Relaxed structures: I4/m Zr5Te4(110) on Pm-3m PbTiO3(100)

2 cells of Zr5Te4(110) on 4 of PbTiO3(100), with [001] along [010]; the film is strained by +2.9% and +1.6% in the plane and −1.1% along its normal. The learned potential PET-MAD placed the film on the substrate, for up to three pairs of terminations. DFT then relaxed up to 6 Å on each side of the interface, with the rest of the substrate held and the rest of the film rigid, and the same atoms of each slab alone.

The interface (60 O, 20 Pb, 16 Te, 20 Ti and 20 Zr atoms), relaxed in r2SCAN+rVV10:
136
Lattice="3.9296 0 0 0 15.7183 0 0 0 46.08" pbc="T T F"
Pb 0.438 0.048 6.715
O 1.829 1.958 6.701
Pb 0.438 3.977 6.715
O 1.829 5.888 6.701
Pb 0.438 7.907 6.715
O 1.829 9.817 6.701
Pb 0.438 11.836 6.715
O 1.829 13.747 6.701
O 3.89 1.934 8.622
Ti 2.093 1.986 8.575
O 1.842 3.921 8.584
Ti 2.093 5.916 8.575
O 3.89 5.864 8.622
O 1.842 7.851 8.584
Ti 2.093 9.846 8.575
O 3.89 9.793 8.622
O 1.842 11.78 8.584
O 3.89 13.723 8.622
Ti 2.093 13.775 8.575
O 1.842 15.71 8.584
Pb 0.21 0.032 10.63
O 1.879 1.951 10.597
Pb 0.21 3.962 10.63
O 1.879 5.88 10.597
Pb 0.21 7.891 10.63
O 1.879 9.81 10.597
Pb 0.21 11.821 10.63
O 1.879 13.739 10.597
O 1.965 0 12.558
O 0 1.965 12.558
Ti 1.965 1.965 12.558
O 1.965 3.93 12.558
O 0 5.894 12.558
Ti 1.965 5.894 12.558
O 1.965 7.859 12.558
O 0 9.824 12.558
Ti 1.965 9.824 12.558
O 1.965 11.789 12.558
O 0 13.754 12.558
Ti 1.965 13.754 12.558
Pb 0 0 14.523
O 1.965 1.965 14.523
Pb 0 3.93 14.523
O 1.965 5.894 14.523
Pb 0 7.859 14.523
O 1.965 9.824 14.523
Pb 0 11.789 14.523
O 1.965 13.754 14.523
O 1.965 0 16.488
O 0 1.965 16.488
Ti 1.965 1.965 16.488
O 1.965 3.93 16.488
O 0 5.894 16.488
Ti 1.965 5.894 16.488
O 1.965 7.859 16.488
O 0 9.824 16.488
Ti 1.965 9.824 16.488
O 1.965 11.789 16.488
O 0 13.754 16.488
Ti 1.965 13.754 16.488
Pb 0 0 18.452
O 1.965 1.965 18.452
Pb 0 3.93 18.452
O 1.965 5.894 18.452
Pb 0 7.859 18.452
O 1.965 9.824 18.452
Pb 0 11.789 18.452
O 1.965 13.754 18.452
Ti 1.938 1.945 20.396
Ti 1.984 5.91 20.375
O 1.988 7.85 20.419
Ti 1.993 9.807 20.397
Ti 1.947 13.768 20.379
O 1.941 15.709 20.424
O 3.905 1.982 20.484
O 0.019 5.846 20.494
O 0.025 9.844 20.481
O 3.911 13.711 20.502
O 1.966 3.927 20.562
O 1.964 11.788 20.563
Pb 3.87 0.048 22.23
Pb 3.919 3.917 22.159
Pb 0.065 7.92 22.225
Pb 0.016 11.769 22.168
O 1.88 1.841 22.462
O 2.042 6.01 22.527
O 2.044 9.701 22.456
O 1.887 13.872 22.538
Ti 1.872 2.045 24.34
O 2.015 3.929 24.337
Ti 2.05 5.791 24.324
Ti 2.065 9.904 24.347
O 1.913 11.786 24.347
Ti 1.877 13.651 24.339
O 3.781 1.563 24.401
O 0.145 9.418 24.371
O 0.139 6.178 24.585
O 3.789 14.042 24.607
O 1.83 15.683 25.049
O 2.096 7.815 25.054
Zr 3.778 0.036 25.929
Zr 0.144 7.899 25.908
Te 1.139 2.438 27.112
Te 2.879 10.311 27.114
Te 2.892 5.84 27.707
Te 1.147 13.703 27.681
Zr 3.057 3.21 29.064
Zr 0.967 11.084 29.064
Zr 1.107 0.542 29.338
Zr 2.92 8.408 29.338
Zr 3.045 13.75 29.834
Zr 0.99 5.88 29.851
Te 1.063 3.174 31.191
Te 2.962 11.038 31.19
Zr 2.996 1.05 31.775
Zr 1.031 8.909 31.775
Te 2.997 6.689 31.91
Te 1.032 14.549 31.91
Te 2.997 2.291 34.429
Te 1.032 10.15 34.429
Zr 1.035 0.082 34.558
Zr 3 7.941 34.558
Te 1.034 5.798 35.233
Te 2.999 13.657 35.233
Zr 1.033 3.08 36.469
Zr 2.998 10.94 36.469
Zr 2.996 0.546 36.888
Zr 1.031 8.405 36.888
Zr 2.998 5.884 37.438
Zr 1.034 13.743 37.438
Te 2.996 3.178 38.665
Te 1.032 11.037 38.665
Zr 1.03 1.026 39.062
Zr 2.994 8.885 39.062
Te 1.032 6.739 39.468
Te 2.997 14.598 39.468

The strained slab of I4/m Zr5Te4(110) alone (16 Te and 20 Zr atoms), relaxed in r2SCAN+rVV10:
36
Lattice="3.9296 0 0 0 15.7183 0 0 0 25.92" pbc="T T F"
Te 1.028 2.293 6.672
Te 2.993 10.152 6.672
Zr 2.993 0.127 7.079
Zr 1.028 7.986 7.079
Te 2.993 5.854 7.469
Te 1.028 13.713 7.469
Zr 2.993 3.18 8.705
Zr 1.028 11.039 8.706
Zr 1.028 0.568 9.235
Zr 2.993 8.427 9.235
Zr 1.028 5.846 9.658
Zr 2.993 13.705 9.658
Te 1.028 3.158 10.887
Te 2.993 11.017 10.887
Zr 2.992 1.017 11.578
Zr 1.027 8.876 11.578
Te 2.994 6.656 11.712
Te 1.029 14.515 11.712
Te 2.993 2.258 14.232
Te 1.028 10.117 14.232
Zr 1.032 0.049 14.361
Zr 2.997 7.908 14.361
Te 1.031 5.765 15.036
Te 2.996 13.624 15.036
Zr 1.03 3.047 16.271
Zr 2.994 10.906 16.271
Zr 2.992 0.512 16.691
Zr 1.027 8.372 16.691
Zr 2.995 5.851 17.24
Zr 1.03 13.71 17.24
Te 2.993 3.145 18.468
Te 1.028 11.004 18.468
Zr 1.026 0.993 18.865
Zr 2.991 8.852 18.865
Te 1.028 6.706 19.27
Te 2.993 14.565 19.27

The interface (60 O, 20 Pb, 16 Te, 20 Ti and 20 Zr atoms), relaxed in r2SCAN+rVV10:
136
Lattice="3.9296 0 0 0 15.7183 0 0 0 48" pbc="T T F"
O 2.028 0.051 7.41
O 0.057 2.022 7.406
O 2.028 3.98 7.41
O 0.057 5.951 7.406
O 2.028 7.91 7.41
O 0.057 9.881 7.406
O 2.028 11.839 7.41
O 0.057 13.811 7.406
Ti 1.885 1.895 7.55
Ti 1.885 5.824 7.55
Ti 1.885 9.754 7.55
Ti 1.885 13.684 7.55
Pb 3.807 3.829 9.241
Pb 3.807 7.758 9.241
Pb 3.807 11.688 9.241
Pb 3.807 15.617 9.241
O 2.018 2.011 9.374
O 2.018 5.941 9.374
O 2.018 9.871 9.374
O 2.018 13.8 9.374
O 2.021 0.035 11.374
Ti 1.895 1.903 11.395
O 0.043 2.012 11.373
O 2.021 3.965 11.374
Ti 1.895 5.833 11.395
O 0.043 5.941 11.373
O 2.021 7.894 11.374
Ti 1.895 9.762 11.395
O 0.043 9.871 11.373
O 2.021 11.824 11.374
Ti 1.895 13.692 11.395
O 0.043 13.801 11.373
Pb 0 0 13.315
O 1.965 1.965 13.315
Pb 0 3.93 13.315
O 1.965 5.894 13.315
Pb 0 7.859 13.315
O 1.965 9.824 13.315
Pb 0 11.789 13.315
O 1.965 13.754 13.315
O 1.965 0 15.28
O 0 1.965 15.28
Ti 1.965 1.965 15.28
O 1.965 3.93 15.28
O 0 5.894 15.28
Ti 1.965 5.894 15.28
O 1.965 7.859 15.28
O 0 9.824 15.28
Ti 1.965 9.824 15.28
O 1.965 11.789 15.28
O 0 13.754 15.28
Ti 1.965 13.754 15.28
Pb 0 0 17.245
O 1.965 1.965 17.245
Pb 0 3.93 17.245
O 1.965 5.894 17.245
Pb 0 7.859 17.245
O 1.965 9.824 17.245
Pb 0 11.789 17.245
O 1.965 13.754 17.245
O 1.965 0 19.209
O 0 1.965 19.209
Ti 1.965 1.965 19.209
O 1.965 3.93 19.209
O 0 5.894 19.209
Ti 1.965 5.894 19.209
O 1.965 7.859 19.209
O 0 9.824 19.209
Ti 1.965 9.824 19.209
O 1.965 11.789 19.209
O 0 13.754 19.209
Ti 1.965 13.754 19.209
Pb 0.013 7.773 21.043
Pb 3.913 15.63 21.038
Pb 3.89 4.157 21.164
O 1.971 5.91 21.182
O 1.958 9.728 21.249
Pb 0.033 12.01 21.16
O 1.967 13.778 21.182
O 1.976 1.869 21.252
Ti 1.958 1.986 23.031
Ti 1.976 9.847 23.03
O 3.926 5.884 23.091
O 0.014 13.745 23.093
O 2.022 3.848 23.212
O 1.923 11.712 23.188
Ti 1.945 5.972 23.309
Ti 1.988 13.824 23.305
O 1.894 7.909 23.449
O 2.048 0.051 23.47
O 0.069 1.905 23.467
O 3.874 9.767 23.462
Pb 3.777 4.073 25.08
O 1.983 5.75 25.087
Pb 0.149 11.926 25.063
O 1.961 13.582 25.083
Pb 3.823 0.131 25.16
Pb 0.122 8.008 25.165
O 2.677 1.951 26.101
O 1.376 9.8 26.06
Zr 1.174 10.052 28.03
Zr 2.93 2.193 28.065
Te 1.027 4.455 28.122
Te 3.076 12.315 28.124
Te 1.007 0.103 28.818
Te 3.097 7.97 28.808
Zr 3.014 5.295 30.138
Zr 1.09 13.146 30.145
Zr 1.026 2.686 30.581
Zr 3.079 10.543 30.576
Zr 3.005 0.116 31
Zr 1.101 7.984 30.992
Te 1.057 5.292 32.297
Te 3.047 13.148 32.302
Zr 3.034 3.15 32.942
Zr 1.069 11.009 32.942
Te 1.07 0.93 33.076
Te 3.035 8.789 33.076
Te 3.035 4.391 35.596
Te 1.07 12.25 35.596
Zr 1.073 2.182 35.725
Zr 3.038 10.041 35.725
Te 3.037 0.039 36.4
Te 1.073 7.898 36.4
Zr 1.071 5.18 37.636
Zr 3.036 13.04 37.636
Zr 3.034 2.646 38.055
Zr 1.069 10.505 38.055
Zr 1.072 0.125 38.604
Zr 3.037 7.984 38.604
Te 3.034 5.278 39.832
Te 1.07 13.137 39.832
Zr 1.068 3.126 40.229
Zr 3.033 10.985 40.229
Te 3.035 0.98 40.635
Te 1.07 8.839 40.635
